Relaxed structures from a DFT study of TiF4 adsorbed on N/Ti-terminated TiN(100)

They can include metastable forms and reference structures, such as a clean host or a free molecule. Learned potentials proposed many of the starting structures, and made any amorphous part.

A slab (F4N48Ti49), relaxed in rev-vdW-DF2 with the first 48 atoms held:
101
Lattice="10.7848 0 0 -4.148 9.9552 0 0 0 22.5" pbc="T T F"
N 0.01 0 6
Ti 2.084 0.415 6
N 4.158 0.83 6
Ti 6.232 1.244 6
N 8.306 1.659 6
Ti -0.405 2.074 6
N 1.669 2.489 6
Ti 3.743 2.904 6
N 5.817 3.318 6
Ti 7.891 3.733 6
N -0.82 4.148 6
Ti 1.254 4.563 6
N 3.328 4.978 6
Ti 5.402 5.392 6
N 7.476 5.807 6
Ti -1.234 6.222 6
N 0.84 6.637 6
Ti 2.914 7.052 6
N 4.988 7.466 6
Ti 7.062 7.881 6
N -1.649 8.296 6
Ti 0.425 8.711 6
N 2.499 9.126 6
Ti 4.573 9.54 6
Ti 0.01 0 8.115
N 2.084 0.415 8.115
Ti 4.158 0.83 8.115
N 6.232 1.244 8.115
Ti 8.306 1.659 8.115
N -0.405 2.074 8.115
Ti 1.669 2.489 8.115
N 3.743 2.904 8.115
Ti 5.817 3.318 8.115
N 7.891 3.733 8.115
Ti -0.82 4.148 8.115
N 1.254 4.563 8.115
Ti 3.328 4.978 8.115
N 5.402 5.392 8.115
Ti 7.476 5.807 8.115
N -1.234 6.222 8.115
Ti 0.84 6.637 8.115
N 2.914 7.052 8.115
Ti 4.988 7.466 8.115
N 7.062 7.881 8.115
Ti -1.649 8.296 8.115
N 0.425 8.711 8.115
Ti 2.499 9.126 8.115
N 4.573 9.54 8.115
N 0.01 0.001 10.24
Ti 2.079 0.418 10.209
N 4.159 0.83 10.239
Ti 6.245 1.265 10.223
Ti -0.431 2.091 10.222
N 1.668 2.489 10.24
Ti 3.763 2.91 10.223
Ti 1.234 4.556 10.223
N 3.329 4.978 10.24
Ti 5.428 5.375 10.222
Ti -1.248 6.202 10.223
N 0.838 6.636 10.239
Ti 2.919 7.048 10.209
N 4.988 7.466 10.24
Ti 7.063 7.86 10.223
N -1.649 8.295 10.239
Ti 0.425 8.711 10.213
N 2.499 9.127 10.239
Ti 4.571 9.562 10.223
N 8.306 1.66 10.254
N 5.817 3.319 10.254
Ti 7.891 3.733 10.339
N -0.82 4.148 10.254
N 7.476 5.807 10.254
Ti 4.153 0.813 12.227
Ti 1.684 2.476 12.226
Ti 3.313 4.99 12.226
Ti 0.844 6.653 12.227
Ti 4.97 7.475 12.226
Ti -1.636 8.307 12.227
Ti 2.485 9.115 12.227
Ti -4.121 9.947 12.226
N 6.218 1.224 12.346
Ti 8.322 1.568 12.341
N -0.386 2.061 12.342
Ti 5.727 3.299 12.341
Ti -0.73 4.168 12.342
N 5.383 5.405 12.342
Ti 7.46 5.898 12.342
N -1.221 6.242 12.346
N 2.087 0.413 12.374
N 3.723 2.897 12.371
N 7.891 3.733 12.386
N 1.274 4.57 12.371
N 2.911 7.053 12.374
N 7.06 7.903 12.371
N 0.425 8.711 12.379
N 4.574 9.519 12.371
Ti 7.891 3.733 14.269
F 8.269 1.836 14.455
F 5.994 3.353 14.455
F -0.997 4.113 14.455
F 7.513 5.631 14.455

A slab (F4N48Ti49), relaxed in rev-vdW-DF2 with the first 48 atoms held:
101
Lattice="10.7848 0 0 -4.148 9.9552 0 0 0 22.5" pbc="T T F"
N 0.01 0 6
Ti 2.084 0.415 6
N 4.158 0.83 6
Ti 6.232 1.244 6
N 8.306 1.659 6
Ti -0.405 2.074 6
N 1.669 2.489 6
Ti 3.743 2.904 6
N 5.817 3.318 6
Ti 7.891 3.733 6
N -0.82 4.148 6
Ti 1.254 4.563 6
N 3.328 4.978 6
Ti 5.402 5.392 6
N 7.476 5.807 6
Ti -1.234 6.222 6
N 0.84 6.637 6
Ti 2.914 7.052 6
N 4.988 7.466 6
Ti 7.062 7.881 6
N -1.649 8.296 6
Ti 0.425 8.711 6
N 2.499 9.126 6
Ti 4.573 9.54 6
Ti 0.01 0 8.115
N 2.084 0.415 8.115
Ti 4.158 0.83 8.115
N 6.232 1.244 8.115
Ti 8.306 1.659 8.115
N -0.405 2.074 8.115
Ti 1.669 2.489 8.115
N 3.743 2.904 8.115
Ti 5.817 3.318 8.115
N 7.891 3.733 8.115
Ti -0.82 4.148 8.115
N 1.254 4.563 8.115
Ti 3.328 4.978 8.115
N 5.402 5.392 8.115
Ti 7.476 5.807 8.115
N -1.234 6.222 8.115
Ti 0.84 6.637 8.115
N 2.914 7.052 8.115
Ti 4.988 7.466 8.115
N 7.062 7.881 8.115
Ti -1.649 8.296 8.115
N 0.425 8.711 8.115
Ti 2.499 9.126 8.115
N 4.573 9.54 8.115
N 0.009 0 10.239
Ti 2.089 0.412 10.209
N 4.158 0.829 10.24
Ti 6.234 1.223 10.223
N 8.306 1.658 10.239
Ti -0.404 2.075 10.212
N 1.669 2.49 10.239
Ti 3.741 2.925 10.222
N 5.817 3.319 10.24
Ti 7.886 3.737 10.209
N -0.818 4.148 10.239
Ti 1.268 4.582 10.223
Ti 5.377 5.41 10.223
N 7.476 5.807 10.24
Ti -1.214 6.227 10.223
Ti 7.041 7.874 10.223
N -1.649 8.296 10.24
Ti 0.451 8.693 10.222
Ti 4.559 9.52 10.223
N 3.329 4.977 10.255
N 0.84 6.637 10.254
Ti 2.914 7.052 10.339
N 4.988 7.466 10.254
N 2.499 9.125 10.254
Ti 0.014 0.016 12.227
Ti 4.141 0.838 12.226
Ti 8.32 1.669 12.227
Ti 1.656 2.478 12.227
Ti 5.835 3.309 12.226
Ti -0.824 4.131 12.227
Ti 7.491 5.794 12.227
Ti -1.664 8.309 12.226
N 1.241 4.542 12.346
Ti 3.345 4.885 12.341
N 5.421 5.379 12.343
Ti 0.749 6.617 12.341
Ti 5.078 7.486 12.342
N 0.406 8.723 12.342
Ti 2.483 9.216 12.342
N 4.586 9.56 12.346
N 2.082 0.416 12.374
N 6.23 1.266 12.371
N -0.405 2.074 12.378
N 3.745 2.882 12.372
N 7.894 3.731 12.374
N -1.254 6.215 12.371
N 2.913 7.051 12.387
N 7.082 7.888 12.371
Ti 2.914 7.051 14.269
F 3.292 5.154 14.456
F 1.017 6.672 14.456
F 4.812 7.431 14.455
F 2.536 8.95 14.455
